Relaxed structures: P-43n Ag3PO4(110) on F-43m TiPtSn(110)

1 cell of Ag3PO4(110) on 2 of TiPtSn(110), with [001] along [001]; the film is strained by +3.3% and +3.3% in the plane and −5.4% along its normal. The learned potential PET-MAD placed the film on the substrate, for up to three pairs of terminations. DFT then relaxed up to 6 Å on each side of the interface, with the rest of the substrate held and the rest of the film rigid, and the same atoms of each slab alone.

The interface (36 Ag, 48 O, 12 P, 22 Pt, 22 Sn and 22 Ti atoms), relaxed in r2SCAN+rVV10:
162
Lattice="0 6.1785 0 -8.7377 0 0 0 0 60.48" pbc="T T F"
Sn -8.734 2.91 6.779
Sn -4.365 2.91 6.779
Pt -6.55 4.555 7.138
Pt -2.181 4.555 7.138
Ti -8.734 6.031 7.136
Ti -4.365 6.031 7.136
Ti -6.552 3.078 9.134
Ti -2.183 3.078 9.134
Sn -6.553 0.023 9.21
Sn -2.184 0.023 9.21
Pt -4.37 1.533 9.176
Pt -0.001 1.533 9.176
Sn -4.369 3.086 11.347
Sn 0 3.086 11.347
Pt -6.555 4.632 11.354
Pt -2.186 4.632 11.354
Ti -8.736 6.177 11.368
Ti -4.368 6.177 11.368
Sn -6.553 0 13.528
Sn -2.184 0 13.528
Pt -4.369 1.545 13.528
Pt 0 1.545 13.528
Ti -6.553 3.089 13.528
Ti -2.184 3.089 13.528
Ti -4.369 0 15.712
Ti 0 0 15.712
Sn -4.369 3.089 15.712
Sn 0 3.089 15.712
Pt -6.553 4.634 15.712
Pt -2.184 4.634 15.712
Sn -6.553 0 17.897
Sn -2.184 0 17.897
Pt -4.369 1.545 17.897
Pt 0 1.545 17.897
Ti -6.553 3.089 17.897
Ti -2.184 3.089 17.897
Ti -4.369 0 20.081
Ti 0 0 20.081
Sn -4.369 3.089 20.081
Sn 0 3.089 20.081
Pt -6.553 4.634 20.081
Pt -2.184 4.634 20.081
Sn -6.553 0 22.265
Sn -2.184 0 22.265
Pt -4.369 1.545 22.265
Pt 0 1.545 22.265
Ti -6.553 3.089 22.265
Ti -2.184 3.089 22.265
Ti -4.377 0.003 24.438
Sn -4.373 3.112 24.417
Pt -6.562 4.642 24.45
Pt -2.179 4.635 24.437
Ti 0.001 0.002 24.467
Sn 0.001 3.084 24.464
Sn -6.521 0.049 26.609
Sn -2.221 0.069 26.569
Pt -4.38 1.589 26.576
Ti -6.518 3.09 26.646
Ti -2.228 3.113 26.617
Pt -0.003 1.528 26.661
Pt -6.512 4.546 28.623
Sn -0.078 3.191 28.732
Pt -2.228 4.78 28.705
Sn -4.2 2.868 28.94
Ti -8.692 6.107 28.852
Ti -4.407 6 29.034
Ag -2.369 1.117 30.236
Ag -6.42 2.528 30.417
O -8.226 0.467 30.585
O -4.729 5.656 30.867
Ag -1.446 3.783 31.054
O -8.31 2.584 31.894
P -8.54 1.062 32.035
O -1.277 0.755 32.314
O -3.287 4.09 32.295
P -4.577 4.94 32.263
O -5.794 4.022 32.471
Ag -5.317 1.842 32.843
O -7.547 0.477 33.02
Ag -8.084 4.296 33.306
O -4.501 6.01 33.355
Ag -2.287 0.626 34.273
Ag -2.521 3.609 34.282
O -4.606 2.431 35.026
O -0.318 5.457 34.986
Ag -7.907 1.533 35.141
Ag -5.616 4.59 35.223
O -5.904 0.56 36.187
P -4.643 1.463 36.235
O -7.748 3.659 36.187
P -0.276 4.553 36.233
O -3.377 0.57 36.281
O -1.538 3.651 36.279
Ag -1.395 1.411 37.165
Ag -3.497 4.5 37.187
O -4.666 2.369 37.492
O -0.25 5.461 37.489
Ag -6.829 2.937 38.233
Ag -6.829 6.035 38.234
O -0.25 2.372 38.98
O -4.668 5.459 38.976
Ag -3.505 1.409 39.293
Ag -1.387 4.498 39.311
O -1.535 0.56 40.187
P -0.274 1.463 40.235
O -3.379 3.659 40.187
P -4.644 4.553 40.233
O -7.745 0.57 40.28
O -5.907 3.651 40.279
Ag -5.763 1.411 41.165
Ag -7.866 4.5 41.187
O -0.297 2.369 41.492
O -4.619 5.461 41.488
Ag -2.46 2.937 42.233
Ag -2.46 6.035 42.234
O -4.619 2.372 42.98
O -0.299 5.459 42.976
Ag -7.874 1.409 43.293
Ag -5.756 4.498 43.311
O -5.904 0.56 44.187
P -4.643 1.463 44.235
O -7.748 3.659 44.187
P -0.276 4.553 44.233
O -3.377 0.57 44.28
O -1.538 3.651 44.278
Ag -1.395 1.411 45.164
Ag -3.497 4.5 45.187
O -4.666 2.369 45.491
O -0.25 5.461 45.488
Ag -6.829 2.937 46.232
Ag -6.829 6.035 46.234
O -0.25 2.372 46.979
O -4.668 5.459 46.976
Ag -3.505 1.409 47.293
Ag -1.387 4.498 47.311
O -1.535 0.56 48.186
P -0.274 1.463 48.234
O -3.379 3.659 48.186
P -4.644 4.553 48.233
O -7.745 0.57 48.28
O -5.907 3.651 48.278
Ag -5.718 1.41 49.142
Ag -7.93 4.554 49.191
O -0.285 2.375 49.496
O -4.633 5.446 49.512
Ag -2.386 2.633 50.231
Ag -2.526 5.69 50.29
O -4.463 2.343 50.882
O -0.447 5.411 51.016
Ag -7.634 1.851 51.197
Ag -5.944 4.606 51.217
O -5.891 0.92 52.318
P -4.546 1.71 52.308
P -0.352 4.598 52.345
O -1.456 3.523 52.396
O -7.687 3.962 52.447
O -3.427 0.643 52.492
Ag -1.215 1.436 52.894
Ag -3.731 4.734 52.92
O -4.479 2.794 53.368
O -0.597 5.575 53.549
Ag -7.405 0.366 53.679

The strained slab of P-43n Ag3PO4(110) alone (36 Ag, 48 O and 12 P atoms), relaxed in r2SCAN+rVV10:
96
Lattice="0 6.1785 0 -8.7377 0 0 0 0 36" pbc="T T F"
Ag -6.443 0.961 6.518
O -8.271 2.026 6.543
O -4.645 6.012 6.747
Ag -3.753 1.77 7.358
O -3.529 3.909 7.537
Ag -1.372 4.908 7.523
O -1.53 0.868 7.64
P -0.265 1.74 7.846
O -6.029 4.152 7.788
P -4.681 4.896 7.836
O -0.75 3.055 8.542
O -8.036 1.041 8.854
Ag -7.695 4.84 9.019
Ag -6.04 2.161 9.058
O -4.48 5.548 9.235
Ag -2.514 2.776 9.891
Ag -2.421 5.86 10.006
O -4.565 2.414 10.777
O -0.317 5.482 10.77
Ag -5.685 4.589 11.043
Ag -8.008 1.532 11.118
O -5.904 0.574 11.977
P -4.643 1.477 12.025
O -7.748 3.673 11.977
P -0.276 4.567 12.023
O -3.377 0.584 12.07
O -1.539 3.666 12.069
Ag -1.395 1.426 12.955
Ag -3.498 4.514 12.977
O -4.667 2.383 13.282
O -0.251 5.475 13.278
Ag -6.829 2.951 14.023
Ag -6.83 6.049 14.024
O -0.251 2.386 14.77
O -4.669 5.473 14.766
Ag -3.506 1.423 15.083
Ag -1.387 4.512 15.101
O -1.535 0.574 15.977
P -0.274 1.477 16.025
O -3.38 3.673 15.977
P -4.645 4.567 16.023
O -7.746 0.584 16.07
O -5.908 3.666 16.069
Ag -5.764 1.426 16.955
Ag -7.866 4.514 16.977
O -0.298 2.383 17.282
O -4.62 5.475 17.278
Ag -2.46 2.951 18.023
Ag -2.461 6.049 18.024
O -4.62 2.386 18.77
O -0.3 5.473 18.766
Ag -7.875 1.423 19.083
Ag -5.756 4.512 19.101
O -5.904 0.574 19.977
P -4.643 1.477 20.024
O -7.748 3.673 19.976
P -0.276 4.567 20.023
O -3.377 0.584 20.07
O -1.539 3.666 20.068
Ag -1.395 1.426 20.954
Ag -3.498 4.514 20.976
O -4.667 2.383 21.281
O -0.251 5.475 21.278
Ag -6.829 2.951 22.022
Ag -6.83 6.049 22.023
O -0.251 2.386 22.769
O -4.669 5.473 22.765
Ag -3.506 1.423 23.083
Ag -1.387 4.512 23.1
O -1.535 0.574 23.976
P -0.274 1.477 24.024
O -3.38 3.673 23.976
P -4.645 4.567 24.022
O -7.746 0.584 24.07
O -5.908 3.666 24.068
Ag -5.718 1.424 24.932
Ag -7.931 4.569 24.981
O -0.286 2.389 25.286
O -4.634 5.46 25.302
Ag -2.386 2.647 26.021
Ag -2.527 5.704 26.08
O -4.464 2.357 26.672
O -0.448 5.425 26.806
Ag -7.634 1.865 26.987
Ag -5.945 4.62 27.007
O -5.892 0.934 28.108
P -4.546 1.724 28.098
P -0.352 4.612 28.135
O -1.457 3.537 28.186
O -7.688 3.976 28.237
O -3.427 0.657 28.282
Ag -1.216 1.45 28.683
Ag -3.732 4.748 28.71
O -4.479 2.808 29.158
O -0.597 5.589 29.339
Ag -7.406 0.38 29.469
